Relaxed point defects in PbSr3Ga8S16 (Fddd)

Each is one defect in a periodic cell, named by the atoms that it adds and removes. Nearby atoms may have rearranged, and its site needn't be the most stable one. Unless it was free, the lattice is the bulk crystal's, which may come from another functional.

S in place of one Pb atom (Ga16PbS33Sr6, charge +3, atomic moments summing to 0.7 μB), loosely relaxed in r2SCAN:
56
Lattice="0 -10.2917 -6.1257 0 10.2917 -6.1257 10.5009 0 -6.1257" pbc="T T T"
S 10.432 1.557 -15.498
S 10.444 -2.004 -15.443
S 7.03 -0.032 -15.372
Ga 10.484 -6.307 -14.268
Ga 5.351 1.051 -14.231
Sr 7.89 -2.603 -13.805
Ga 10.28 4.803 -13.689
Ga 10.478 1.003 -13.344
S 6.863 -5.204 -12.308
S 7.049 5.104 -12.261
S 10.471 -3.23 -12.229
S 5.309 -1.968 -12.164
S 8.771 -0.08 -12.236
S 1.741 -0.045 -12.237
S 5.334 1.602 -12.075
Ga 5.201 -4.036 -11.2
Ga 10.346 -4.961 -10.868
Sr 7.855 -7.799 -10.835
Sr 8.006 2.444 -10.76
Ga 5.438 5.616 -10.802
Ga 0.053 -0.264 -10.726
Ga 5.206 -0.232 -10.735
S 2.902 3.863 -10.391
Ga 10.499 6.187 -10.254
S 4.83 3.68 -9.426
S 1.725 5.241 -9.301
S 5.301 -7.187 -9.191
S 1.7 -5.181 -9.15
S 8.785 -5.177 -9.218
S 3.493 -0.038 -9.247
S 6.903 0.03 -9.155
S 8.748 5.072 -9.229
S 5.291 7.129 -9.236
S 5.224 -3.587 -8.97
Ga 5.723 -5.483 -7.922
Sr 2.501 -2.524 -7.764
Pb 7.973 -2.324 -7.698
Ga 5.134 0.192 -7.694
Sr 2.722 7.796 -7.565
Ga 5.043 3.999 -7.023
S 0.04 6.681 -6.351
S 5.21 -1.654 -6.306
S 8.853 -0.021 -6.18
S 5.156 1.895 -6.221
S 0.038 3.098 -6.214
S 1.704 -0.051 -6.144
S 0.069 -6.828 -5.951
S 3.4 5.165 -6.041
S 3.495 -5.253 -5.869
Ga 0.003 -1.161 -5.08
Sr 2.592 2.52 -4.536
Ga 5.272 -1.075 -4.137
S 3.591 0.001 -3.014
S 0.023 1.907 -3.012
S 0.075 -1.649 -2.888
Ga 0.1 0.236 -1.541

S in place of one Pb atom (Ga16PbS33Sr6, charge +1, atomic moments summing to 0.7 μB), loosely relaxed in r2SCAN:
56
Lattice="0 -10.2917 -6.1257 0 10.2917 -6.1257 10.5009 0 -6.1257" pbc="T T T"
S 10.458 -1.974 -15.483
S 10.475 1.601 -15.532
S 6.999 -0.049 -15.324
Ga 10.463 -6.309 -14.345
Ga 5.296 1.023 -14.193
Sr 7.877 -2.579 -13.795
Ga 10.322 4.787 -13.753
Ga 10.466 1.026 -13.386
S 10.447 -3.188 -12.263
S 1.763 0.004 -12.28
S 8.759 -0.045 -12.261
S 7.014 5.112 -12.251
S 6.985 -5.173 -12.173
S 10.399 -6.78 -12.144
S 5.3 -1.971 -12.11
S 5.282 1.606 -12.049
Ga 5.231 -4.061 -11.177
Ga 10.483 -1.117 -11.22
Ga 10.205 -4.905 -10.897
Ga 0.08 -0.22 -10.777
Sr 7.831 -7.846 -10.735
Ga 5.182 -0.22 -10.683
Sr 7.933 2.45 -10.729
S 2.622 3.872 -10.696
Ga 5.515 5.393 -10.566
S 1.642 5.234 -9.459
S 5.342 3.518 -9.309
S 8.767 5.119 -9.29
S 1.712 -5.182 -9.175
S 8.727 -5.188 -9.194
S 3.5 -0.005 -9.179
S 5.297 7.104 -9.186
S 5.239 -7.187 -9.115
S 6.929 -0.017 -9.14
S 5.172 -3.613 -8.944
Ga 5.498 -5.495 -7.753
Sr 2.52 -2.498 -7.77
Pb 7.896 -2.336 -7.663
Ga 5.171 0.206 -7.663
Sr 2.73 7.801 -7.556
Ga 5.282 3.98 -7.103
S 0.091 6.666 -6.391
S 5.223 -1.661 -6.287
S 1.694 -0.032 -6.163
S 8.827 -0.022 -6.189
S 5.223 1.89 -6.159
S 0.027 3.11 -6.229
S 3.538 5.116 -6.15
S 3.572 -5.091 -5.833
Sr 2.625 2.527 -4.602
Ga 0.027 6.224 -4.161
Ga 5.27 -1.119 -4.111
S 3.562 -0.025 -3.041
S 0.03 1.894 -3.04
S 0.038 -1.653 -2.916
Ga 0.087 0.214 -1.538

Sr in place of one S atom (Ga16Pb2S31Sr7, charge +2), relaxed in r2SCAN:
56
Lattice="0 -10.2917 -6.1257 0 10.2917 -6.1257 10.5009 0 -6.1257" pbc="T T T"
Ga 10.416 -0.056 -16.546
S 10.451 -1.991 -15.36
S 6.941 0.01 -15.361
Ga 5.232 1.094 -14.31
Ga 10.393 -6.242 -14.236
Ga 10.302 0.811 -13.884
Sr 7.84 -2.579 -13.808
Ga 10.407 4.916 -13.823
S 8.711 -0.013 -12.368
S 10.474 6.711 -12.429
S 6.956 5.136 -12.292
S 6.982 -5.11 -12.212
S 5.184 -1.967 -12.208
S 10.463 -3.136 -12.149
S 1.612 0.068 -12.091
S 5.255 1.589 -12.109
S 10.42 -6.719 -12.02
Pb 2.689 2.631 -11.344
Ga 5.205 -4.03 -11.202
Ga 10.442 -1.009 -11.238
Sr 7.704 -7.694 -10.772
Sr 7.96 2.549 -10.816
Ga 5.262 5.412 -10.758
Ga 10.434 -4.831 -10.704
Ga 5.251 -0.276 -10.736
Ga 10.435 6.243 -10.229
S 5.248 3.549 -9.385
S 5.211 7.085 -9.269
S 8.711 -5.128 -9.203
S 3.533 -0.01 -9.22
S 6.961 -0.014 -9.222
S 8.702 5.122 -9.226
S 1.666 5.154 -9.219
S 5.177 -7.104 -9.142
S 1.641 -5.164 -9.149
S 5.202 -3.538 -9.019
S 10.478 -1.508 -9.008
S 10.416 1.953 -9.032
Sr 2.615 2.55 -7.964
Ga 5.269 -5.395 -7.689
Sr 2.527 -2.573 -7.662
Pb 7.879 -2.59 -7.679
Ga 5.291 0.192 -7.688
Sr 2.587 7.719 -7.649
Ga 10.414 0.271 -7.519
Ga 5.353 4.115 -7.204
S 0.029 2.993 -6.553
S 5.211 -1.623 -6.319
S 1.63 0.059 -6.32
S 5.086 1.966 -6.271
S 3.539 -5.146 -6.165
S 3.512 5.075 -6.168
S 8.752 0.06 -5.958
Sr 2.503 2.53 -4.316
Ga 5.218 -1.131 -4.127
S 3.495 -0.032 -3.037

Sr in place of one S atom (Ga16Pb2S31Sr7, charge +4), loosely relaxed in r2SCAN:
56
Lattice="0 -10.2917 -6.1257 0 10.2917 -6.1257 10.5009 0 -6.1257" pbc="T T T"
Ga 9.877 -0.332 -16.524
S 10.471 1.543 -15.492
S 7.089 -0.057 -15.382
Ga 5.447 1.045 -14.262
Ga 10.259 -6.209 -14.245
Sr 7.888 -2.629 -13.711
Ga 10.476 1.038 -13.279
S 6.996 5.104 -12.275
S 7.023 -5.133 -12.186
S 5.27 -1.947 -12.155
S 8.78 -0.065 -12.209
S 10.489 -6.822 -12.085
S 5.277 1.581 -12.07
Ga 5.278 -4.035 -11.18
Sr 7.967 2.579 -10.821
Sr 7.813 -7.655 -10.695
Ga 5.364 -0.267 -10.699
Ga 5.324 5.423 -10.721
Ga 10.444 6.149 -10.286
Pb 2.875 2.695 -10.063
S 5.366 3.569 -9.325
S 8.651 5.144 -9.263
S 1.63 -5.291 -9.152
S 8.808 -5.195 -9.168
S 0.018 -2.067 -9.249
S 1.732 5.11 -9.181
S 5.295 7.084 -9.229
S 5.103 -7.14 -9.067
S 3.727 0.019 -9.14
S 7.143 0.066 -9.093
S 5.248 -3.556 -8.984
Ga 9.509 0.173 -8.218
Sr 2.624 -2.618 -7.656
Ga 0.003 4.854 -7.657
Sr 2.72 7.621 -7.723
Ga 5.29 -5.394 -7.645
Pb 7.865 -2.838 -7.621
Ga 5.399 0.229 -7.565
Sr 2.58 -7.719 -7.377
Ga 5.327 4.052 -7.11
S 5.256 -1.639 -6.28
S 0.05 6.718 -6.318
S 1.723 -0.081 -6.186
S 5.314 1.955 -6.157
S 0.026 3.144 -6.226
S 3.572 -5.185 -6.069
S 0.037 -3.3 -6.089
S 8.676 -0.04 -6.123
S 3.571 5.149 -6.139
Ga 0.021 -1.225 -5.131
Sr 2.644 2.512 -4.925
Ga 0.005 -4.954 -4.59
Ga 5.291 -1.152 -4.102
S 0.008 -1.645 -2.907
S 3.601 0.021 -2.95
S 0.063 1.946 -2.944

Sr in place of one S atom (Ga16Pb2S31Sr7, charge -2), loosely relaxed in r2SCAN:
56
Lattice="0 -10.2917 -6.1257 0 10.2917 -6.1257 10.5009 0 -6.1257" pbc="T T T"
Ga 10.321 0.368 -16.612
S 6.981 -0.01 -15.36
S 10.429 -1.84 -15.322
Ga 10.39 -6.265 -14.284
Ga 5.284 1.125 -14.259
Sr 7.897 -2.557 -13.794
Ga 10.442 4.913 -13.708
S 10.439 6.759 -12.376
S 6.957 5.11 -12.26
S 6.958 -5.15 -12.192
S 5.205 -1.98 -12.224
S 1.505 -0.188 -12.237
S 8.737 -0.098 -12.183
S 10.297 -6.765 -12.093
S 10.39 -3.278 -12.139
S 5.378 1.577 -12.073
Pb 2.517 2.454 -12.12
Ga 5.203 -4.035 -11.2
Ga 10.466 -1.162 -11.188
Sr 8.037 2.549 -10.858
Sr 7.751 -7.836 -10.842
Ga 10.386 -4.962 -10.662
Ga 5.266 -0.285 -10.748
Ga 5.257 5.371 -10.721
Ga 10.431 6.396 -10.139
S 5.279 3.525 -9.341
S 8.695 5.162 -9.25
S 3.569 -0.172 -9.196
S 6.952 -0.027 -9.231
S 1.628 5.251 -9.177
S 5.247 7.063 -9.223
S 5.285 -7.091 -9.133
S 8.728 -5.326 -9.121
S 1.621 -5.132 -9.135
S 10.375 1.916 -9.085
S 5.171 -3.543 -9.023
S 10.42 -1.659 -8.997
Sr 2.416 2.476 -8.6
Ga 5.246 -5.376 -7.652
Ga 5.293 0.163 -7.675
Sr 2.484 -2.575 -7.594
Pb 7.898 -2.45 -7.597
Ga 10.347 0.178 -7.599
Sr 2.555 7.734 -7.631
Ga 0.029 0.703 -7.539
Ga 5.286 4.079 -7.177
S 5.231 -1.64 -6.278
S 8.484 -0.012 -6.337
S 4.98 1.943 -6.287
S 0.225 3.099 -6.33
S 3.566 -5.041 -6.114
S 3.503 5.11 -6.137
S 1.815 -0.172 -5.874
Sr 2.524 2.511 -4.291
Ga 5.225 -1.145 -4.077
S 3.562 -0.023 -2.948

Sr in place of one S atom (Ga16Pb2S31Sr7, charge -4), loosely relaxed in r2SCAN:
56
Lattice="0 -10.2917 -6.1257 0 10.2917 -6.1257 10.5009 0 -6.1257" pbc="T T T"
Ga 10.106 0.179 -16.573
S 6.953 -0.043 -15.415
S 10.418 -1.93 -15.266
Ga 5.301 1.138 -14.31
Sr 7.914 -2.664 -13.861
Ga 10.444 5.053 -13.653
S 6.941 5.135 -12.271
S 10.411 6.87 -12.314
S 6.979 -5.171 -12.23
S 5.232 -1.953 -12.24
S 1.447 -0.088 -12.21
S 8.775 -0.131 -12.245
S 10.396 -3.388 -12.121
S 5.442 1.613 -12.145
Ga 5.234 -4.032 -11.228
Ga 10.457 -1.242 -11.205
S 10.48 -7.169 -10.958
Sr 7.722 -7.842 -10.831
Ga 5.259 -0.222 -10.789
Sr 8.129 2.603 -10.824
Ga 5.25 5.403 -10.739
Ga 10.421 -4.979 -10.528
Ga 10.408 6.281 -10.097
S 1.835 -4.96 -9.463
S 5.202 3.536 -9.393
S 8.598 5.214 -9.373
S 6.932 0.025 -9.271
S 5.269 -7.06 -9.168
S 3.55 -0.089 -9.238
S 5.169 7.096 -9.243
S 5.263 -3.498 -9.061
S 10.402 1.948 -9.124
S 8.682 -5.048 -9.004
S 10.414 -1.63 -8.984
S 1.684 5.471 -9.043
Sr 2.184 2.58 -8.9
Ga 0.293 -6.199 -7.723
Ga 5.271 -5.332 -7.69
Sr 2.489 -2.603 -7.714
Ga 5.278 0.204 -7.71
Ga 10.341 0.277 -7.657
Pb 7.969 -2.476 -7.599
Ga 0.104 0.612 -7.584
Sr 2.534 7.849 -7.527
Ga 5.276 4.076 -7.227
S 8.44 0.091 -6.43
S 0.207 3.143 -6.424
S 5.192 -1.61 -6.321
S 4.997 1.959 -6.295
S 3.572 -4.982 -6.166
S 3.55 5.144 -6.176
Pb 2.508 -7.736 -6.105
S 1.807 -0.255 -5.889
Sr 2.45 2.591 -4.357
Ga 5.161 -1.131 -4.123
S 3.534 0.036 -2.973

Sr in place of one S atom (Ga16Pb2S31Sr7, charge +3, atomic moments summing to 0.4 μB), relaxed in r2SCAN:
56
Lattice="0 -10.2917 -6.1257 0 10.2917 -6.1257 10.5009 0 -6.1257" pbc="T T T"
Ga 9.733 -0.316 -16.49
S 10.315 1.566 -15.47
S 7.101 -0.09 -15.421
Ga 10.285 -6.198 -14.256
Ga 5.46 1.033 -14.274
Sr 7.901 -2.638 -13.733
Ga 10.457 1.087 -13.262
S 7 5.094 -12.305
S 7.026 -5.15 -12.23
S 5.312 -1.963 -12.216
S 8.78 -0.047 -12.193
S 10.405 -6.777 -12.09
S 5.368 1.562 -12.096
Ga 5.287 -4.048 -11.233
Ga 5.436 -0.289 -10.753
Sr 7.991 2.604 -10.816
Sr 7.754 -7.632 -10.709
Ga 10.464 -4.911 -10.734
Ga 5.308 5.371 -10.742
Ga 10.464 6.179 -10.283
Pb 2.7 2.491 -9.479
S 5.394 3.525 -9.379
S 0.01 -2.028 -9.259
S 8.674 5.153 -9.285
S 1.642 -5.253 -9.151
S 8.78 -5.178 -9.167
S 3.807 -0.161 -9.189
S 1.688 5.237 -9.241
S 5.316 7.039 -9.241
S 5.061 -7.158 -9.053
S 7.182 0.062 -9.107
S 5.27 -3.565 -9.039
Ga 9.525 0.187 -8.235
Ga 5.283 -5.379 -7.672
Sr 2.64 -2.62 -7.67
Ga 0.025 4.91 -7.687
Sr 2.731 7.619 -7.745
Pb 7.864 -2.847 -7.633
Ga 5.42 0.194 -7.587
Ga 5.337 4.031 -7.186
Sr 2.603 -7.729 -6.974
S 5.274 -1.662 -6.289
S 0.054 6.753 -6.315
S 1.719 -0.049 -6.212
S 8.645 -0.012 -6.155
S 5.297 1.94 -6.2
S 0.038 3.197 -6.233
S 3.586 5.13 -6.183
S 3.589 -5.099 -6.119
S 0.013 -3.269 -6.121
Ga 0.034 -1.207 -5.147
Sr 2.647 2.528 -4.869
Ga 5.296 -1.202 -4.107
S 3.635 -0.009 -2.968
S 0.027 -1.63 -2.921
S 0.142 1.951 -2.899

Sr in place of one S atom (Ga16Pb2S31Sr7, charge +1, atomic moments summing to 0.4 μB), loosely relaxed in r2SCAN:
56
Lattice="0 -10.2917 -6.1257 0 10.2917 -6.1257 10.5009 0 -6.1257" pbc="T T T"
Ga 10.391 -0.089 -16.508
S 10.426 -2.021 -15.314
S 6.957 0.038 -15.335
Ga 5.25 1.118 -14.258
Ga 10.373 -6.269 -14.216
Ga 10.341 0.789 -13.868
Sr 7.841 -2.58 -13.783
Ga 10.43 4.929 -13.813
S 8.733 -0.011 -12.357
S 10.47 6.698 -12.394
S 6.978 5.139 -12.281
S 6.968 -5.098 -12.19
S 5.219 -1.939 -12.201
S 10.433 -3.155 -12.149
S 5.351 1.593 -12.068
S 10.283 -6.712 -12
S 1.557 -0.121 -12.044
Pb 2.566 2.573 -11.993
Ga 5.201 -3.999 -11.2
Ga 10.454 -1.031 -11.238
Sr 7.63 -7.689 -10.773
Sr 8.001 2.543 -10.809
Ga 10.396 -4.83 -10.684
Ga 5.287 -0.26 -10.713
Ga 5.295 5.432 -10.723
Ga 10.436 6.225 -10.195
S 5.312 3.574 -9.367
S 8.693 -5.142 -9.16
S 3.568 -0.106 -9.202
S 6.987 0.001 -9.178
S 8.695 5.103 -9.223
S 1.642 5.265 -9.221
S 5.252 7.106 -9.225
S 5.158 -7.083 -9.098
S 1.632 -5.193 -9.115
S 5.218 -3.522 -9.011
S 10.463 -1.536 -9.009
S 10.431 1.919 -8.998
Sr 2.608 2.575 -8.409
Ga 5.287 0.186 -7.67
Ga 5.246 -5.359 -7.645
Sr 2.545 -2.582 -7.638
Pb 7.861 -2.607 -7.642
Sr 2.589 7.735 -7.629
Ga 10.4 0.213 -7.491
Ga 5.331 4.141 -7.2
S 0.144 2.979 -6.599
S 5.232 -1.603 -6.273
S 1.645 0.027 -6.305
S 5.001 1.99 -6.307
S 3.51 5.121 -6.158
S 3.579 -4.994 -6.099
S 8.726 0.062 -5.927
Sr 2.506 2.526 -4.396
Ga 5.233 -1.112 -4.082
S 3.513 -0.007 -3.003

Sr in place of one S atom (Ga16Pb2S31Sr7, charge -1, atomic moments summing to 0.4 μB), loosely relaxed in r2SCAN:
56
Lattice="0 -10.2917 -6.1257 0 10.2917 -6.1257 10.5009 0 -6.1257" pbc="T T T"
Ga 10.279 0.322 -16.613
S 6.992 -0.013 -15.365
S 10.415 -1.845 -15.347
Ga 10.381 -6.247 -14.284
Ga 5.306 1.098 -14.273
Sr 7.898 -2.565 -13.776
Ga 10.465 0.7 -13.681
Ga 10.438 4.912 -13.71
S 10.448 6.762 -12.384
S 6.955 5.106 -12.264
S 6.953 -5.16 -12.201
S 5.206 -1.986 -12.227
S 1.547 -0.165 -12.247
S 8.721 -0.104 -12.169
S 10.304 -6.751 -12.084
S 10.419 -3.261 -12.138
S 5.367 1.568 -12.083
Pb 2.515 2.442 -11.99
Ga 5.2 -4.042 -11.203
Ga 10.48 -1.139 -11.193
Sr 7.743 -7.823 -10.832
Ga 5.273 -0.296 -10.75
Sr 8.043 2.54 -10.842
Ga 10.394 -4.937 -10.653
Ga 5.258 5.377 -10.729
Ga 10.426 6.384 -10.155
S 5.246 3.524 -9.365
S 3.556 -0.144 -9.22
S 6.952 -0.021 -9.23
S 1.639 5.186 -9.18
S 8.695 5.154 -9.241
S 5.253 7.071 -9.24
S 5.224 -7.103 -9.116
S 8.728 -5.3 -9.125
S 1.623 -5.128 -9.139
S 10.44 1.928 -9.067
S 5.169 -3.547 -9.028
S 10.447 -1.646 -9.001
Sr 2.421 2.436 -8.343
Ga 5.248 -5.371 -7.654
Ga 5.287 0.163 -7.688
Sr 2.486 -2.559 -7.615
Pb 7.908 -2.466 -7.613
Ga 10.364 0.181 -7.598
Sr 2.569 7.72 -7.649
Ga 5.286 4.09 -7.202
S 5.232 -1.637 -6.294
S 8.511 -0.014 -6.328
S 4.962 1.949 -6.307
S 0.196 3.11 -6.307
S 3.498 5.104 -6.151
S 3.557 -5.034 -6.121
S 1.815 -0.13 -5.921
Sr 2.52 2.521 -4.358
Ga 5.237 -1.142 -4.1
S 3.566 -0.026 -2.975

Sr in place of one S atom (Ga16Pb2S31Sr7, charge -3, atomic moments summing to 0.4 μB), loosely relaxed in r2SCAN:
56
Lattice="0 -10.2917 -6.1257 0 10.2917 -6.1257 10.5009 0 -6.1257" pbc="T T T"
Ga 10.094 0.172 -16.592
S 6.959 -0.033 -15.388
S 10.412 -1.934 -15.275
Ga 5.301 1.12 -14.294
Sr 7.922 -2.664 -13.824
Ga 10.45 5.066 -13.654
S 10.4 6.877 -12.305
S 6.975 -5.176 -12.229
S 5.232 -1.959 -12.231
S 8.766 -0.157 -12.23
S 1.46 -0.049 -12.233
S 6.957 5.13 -12.24
S 10.425 -3.403 -12.125
S 5.404 1.616 -12.128
Ga 5.238 -4.032 -11.213
Ga 10.47 -1.249 -11.204
S 10.495 -7.171 -10.867
Sr 7.714 -7.824 -10.796
Ga 5.253 -0.225 -10.788
Sr 8.127 2.567 -10.831
Ga 5.256 5.396 -10.72
Ga 10.449 -4.957 -10.503
Ga 10.432 6.292 -10.109
S 1.827 -5.001 -9.441
S 5.188 3.531 -9.388
S 6.925 0.028 -9.271
S 3.536 -0.068 -9.243
S 10.461 1.914 -9.181
S 8.731 5.113 -9.24
S 5.214 7.102 -9.246
S 5.217 -7.066 -9.13
S 8.689 -5.03 -9.001
S 5.26 -3.505 -9.043
S 10.42 -1.648 -8.985
S 1.709 5.483 -9.027
Sr 2.131 2.58 -8.856
Ga 0.25 -6.21 -7.872
Ga 5.284 -5.329 -7.664
Sr 2.497 -2.59 -7.715
Ga 5.271 0.216 -7.712
Ga 10.335 0.265 -7.682
Pb 7.945 -2.461 -7.611
Ga 0.06 0.581 -7.602
Sr 2.552 7.863 -7.527
Ga 5.261 4.082 -7.221
S 8.444 0.122 -6.447
S 0.213 3.14 -6.448
S 5.198 -1.6 -6.321
S 5 1.966 -6.292
Pb 2.348 -7.646 -6.228
S 3.545 5.16 -6.167
S 3.579 -4.957 -6.148
S 1.803 -0.253 -5.914
Sr 2.469 2.569 -4.483
Ga 5.184 -1.125 -4.127
S 3.538 0.029 -2.996

Sr in place of one Ga atom (Ga15Pb2S32Sr7, charge -1), loosely relaxed in r2SCAN:
56
Lattice="0 -10.2917 -6.1257 0 10.2917 -6.1257 10.5009 0 -6.1257" pbc="T T T"
Ga 10.473 -0.155 -17.001
S 10.462 1.852 -15.988
S 10.475 -1.814 -15.431
S 7.047 0.027 -15.302
Ga 5.336 1.128 -14.21
Sr 7.84 -2.565 -13.69
S 1.738 0.007 -12.331
S 6.986 5.147 -12.268
S 10.462 -6.694 -12.236
S 6.933 -5.126 -12.235
S 10.457 -3.274 -12.194
S 5.174 -1.941 -12.147
S 5.321 1.604 -12.023
S 8.582 -0.302 -11.863
Ga 5.199 -4.03 -11.192
Ga 10.482 -1.247 -11.097
Sr 7.799 -7.687 -10.813
Sr 7.977 2.543 -10.76
Pb 2.519 2.587 -10.845
Ga 10.469 -4.95 -10.72
Ga 5.234 -0.246 -10.659
Ga 5.297 5.402 -10.725
S 5.299 3.554 -9.367
S 8.771 5.239 -9.268
S 8.787 -5.173 -9.166
S 1.735 -5.055 -9.243
S 3.477 0.02 -9.155
S 1.701 5.121 -9.226
S 5.293 7.106 -9.245
S 5.239 -7.094 -9.098
S 6.896 0.026 -9.101
S 5.224 -3.543 -9
Ga -0.001 -6.156 -8.253
Pb 7.919 -2.515 -7.683
Sr 2.662 7.711 -7.701
Ga 5.273 -5.39 -7.637
Ga 5.187 0.264 -7.624
Ga 0.011 4.879 -7.635
Sr 2.62 -2.597 -7.547
Sr 0.08 0.692 -7.431
Ga 5.223 4.052 -7.186
S 5.303 -1.586 -6.267
S 8.74 0.006 -6.251
S 0.031 6.816 -6.331
S 5.172 1.977 -6.175
S 3.572 -5.128 -6.1
S 0.047 3.249 -6.15
S 3.501 5.148 -6.147
S 1.947 -0.381 -5.678
Sr 2.591 2.529 -4.595
Ga 0.004 6.334 -4.153
Ga 5.287 -1.088 -4.074
S 3.623 0.026 -2.955
S 0.024 1.985 -3.036
S 0.007 -1.668 -2.781
Ga 0.005 0.282 -1.576

Ga in place of one S atom (Ga17Pb2S31Sr6, charge +1), relaxed in r2SCAN:
56
Lattice="0 -10.2917 -6.1257 0 10.2917 -6.1257 10.5009 0 -6.1257" pbc="T T T"
S 10.499 -1.873 -15.494
S 7.048 0.072 -15.355
Ga 10.453 -6.269 -14.253
Ga 5.307 1.137 -14.28
Sr 7.883 -2.506 -13.792
S 1.806 -0.029 -12.556
S 6.907 -5.1 -12.266
S 6.969 5.163 -12.275
S 10.41 -3.269 -12.195
S 5.187 -1.919 -12.19
S 8.817 0.015 -12.183
S 10.443 -6.802 -12.052
S 5.271 1.631 -12.075
Ga 5.191 -4 -11.202
Ga 10.443 -1.223 -11.167
Ga 0.116 -0.249 -11.06
Pb 2.732 2.793 -11.045
Sr 7.735 -7.692 -10.85
Ga 10.431 -4.939 -10.687
Ga 5.133 -0.226 -10.738
Sr 7.897 2.593 -10.709
Ga 5.31 5.45 -10.718
S 5.214 3.583 -9.387
S 5.309 7.146 -9.261
S 6.777 0.021 -9.174
S 3.351 0.071 -9.155
S 10.469 1.97 -9.178
S 1.68 5.063 -9.221
S 8.767 5.184 -9.176
S 5.241 -7.066 -9.118
S 8.764 -5.268 -9.14
S 1.7 -5.142 -9.106
Ga 0.928 0.829 -9.119
S 5.181 -3.513 -9.001
S 10.389 -1.712 -8.995
Ga 10.494 0.224 -7.796
Sr 2.639 7.682 -7.75
Ga 5.264 -5.37 -7.661
Sr 2.515 -2.572 -7.592
Pb 7.832 -2.557 -7.641
Ga 5.136 0.286 -7.621
Ga 0.001 4.857 -7.64
Ga 5.171 4.095 -7.19
Ga 0.188 1.108 -6.886
S 5.217 -1.576 -6.306
S 0.004 6.73 -6.301
S 8.787 0.043 -6.242
S 5.137 2.004 -6.2
S 3.557 -5.088 -6.096
S 0.041 3.241 -6.078
S 3.466 5.179 -6.121
S 1.8 -0.14 -5.77
Sr 2.631 2.603 -4.502
Ga 5.299 -1.057 -4.117
Ga 0.015 6.24 -4.102
S 3.608 0.024 -3.032

Ga in place of one S atom (Ga17Pb2S31Sr6, charge +3), relaxed in r2SCAN:
56
Lattice="0 -10.2917 -6.1257 0 10.2917 -6.1257 10.5009 0 -6.1257" pbc="T T T"
S 10.434 -1.867 -15.413
S 7.005 0.091 -15.306
Ga 5.251 1.166 -14.271
Ga 10.466 -6.272 -14.123
Ga 10.472 4.918 -13.894
Sr 7.826 -2.505 -13.711
S 8.86 0.083 -12.297
S 7.035 5.216 -12.297
S 6.927 -5.101 -12.225
S 10.438 -3.132 -12.183
S 5.217 -1.921 -12.199
S 5.216 1.665 -12.067
S 1.491 -0.058 -12.013
S 10.462 -6.775 -11.934
Ga 10.179 8.908 -11.479
Ga 5.192 -4.003 -11.207
Sr 7.709 -7.674 -10.778
Ga 5.172 -0.212 -10.789
Sr 7.94 2.618 -10.779
Pb 2.863 3.016 -10.762
Ga 10.426 -4.825 -10.729
Ga 5.416 5.522 -10.713
Ga 1.122 0.377 -9.502
S 5.314 3.636 -9.377
S 8.739 -5.129 -9.185
S 3.447 -0.09 -9.197
S 6.806 0.043 -9.212
S 1.681 5.281 -9.233
S 5.329 7.176 -9.232
S 5.214 -7.049 -9.118
S 10.487 2.01 -9.087
S 8.793 5.174 -9.102
S 1.759 -5.186 -8.981
S 5.14 -3.533 -8.999
Pb 7.61 -2.514 -7.893
Ga 10.373 0.327 -7.664
Sr 2.719 7.757 -7.708
Ga 5.302 -5.389 -7.637
Ga 5.187 0.288 -7.61
Sr 2.606 -2.619 -7.492
Ga 0.149 1.098 -7.218
Ga 5.202 4.108 -7.168
S 5.221 -1.562 -6.283
S 8.591 -0.098 -6.257
S 0.065 3.213 -6.335
S 5.156 2.009 -6.209
S 3.475 5.19 -6.137
S 0.094 6.733 -6.133
S 3.626 -5.069 -6.037
S 1.795 -0.001 -6.048
Ga 0.011 -1.063 -5.041
Sr 2.629 2.613 -4.557
Ga 5.282 -1.036 -4.08
Ga 0.087 6.134 -3.932
S 3.541 0.043 -3.027
S 0.009 -1.554 -2.836

Ga in place of one S atom (Ga17Pb2S31Sr6, charge +5), loosely relaxed in r2SCAN:
56
Lattice="0 -10.2917 -6.1257 0 10.2917 -6.1257 10.5009 0 -6.1257" pbc="T T T"
Ga 9.288 -0.224 -16.418
S 7.152 -0.068 -15.452
Ga 5.284 1.173 -14.326
Sr 7.884 -2.638 -13.749
Ga 10.237 1.373 -13.089
S 6.964 -5.124 -12.37
S 5.264 -1.972 -12.278
S 7.086 5.13 -12.345
S 8.702 0.025 -12.18
S 5.337 1.609 -12.141
Ga 5.26 -4.05 -11.269
Ga 10.449 -1.182 -11.326
Sr 7.761 -7.513 -10.927
Ga 5.416 -0.272 -10.89
Pb 2.828 2.892 -10.794
Ga 5.427 5.419 -10.782
Sr 7.901 2.668 -10.674
S 0.081 -1.851 -9.41
S 5.283 3.549 -9.438
S 3.63 -0.118 -9.26
S -0.001 1.552 -9.296
S 1.757 5.16 -9.309
S 8.842 5.256 -9.263
S 5.388 7.069 -9.294
S 5.311 -7.115 -9.216
S 1.769 -5.169 -9.222
S 8.83 -5.151 -9.234
S 6.95 0.003 -9.213
S 5.309 -3.607 -9.058
Ga 1.458 -0.129 -8.743
Ga -0.001 -6.186 -8.146
Ga 9.953 0.28 -8.073
Pb 7.811 -2.77 -7.769
Sr 2.785 7.624 -7.815
Ga 5.385 -5.473 -7.712
Ga 0.06 4.995 -7.749
Sr 2.793 -2.883 -7.553
Ga 5.326 0.233 -7.628
Ga 5.22 4.039 -7.24
S 5.296 -1.65 -6.362
S 1.646 0.042 -6.405
S 0.105 6.861 -6.386
S 8.638 0.128 -6.277
S 0.047 -3.211 -6.169
S 5.194 1.955 -6.244
S 3.53 5.147 -6.182
S 3.684 -5.238 -6.133
S 0.038 3.4 -6.142
S 0.027 -6.76 -5.986
Ga 0.005 -4.89 -4.663
Sr 2.716 2.612 -4.638
Ga 0.104 6.055 -4.315
Ga 5.351 -1.197 -4.185
S 3.69 -0.036 -3.117
S 0.054 2.025 -3.088
S 0.096 -1.572 -2.98
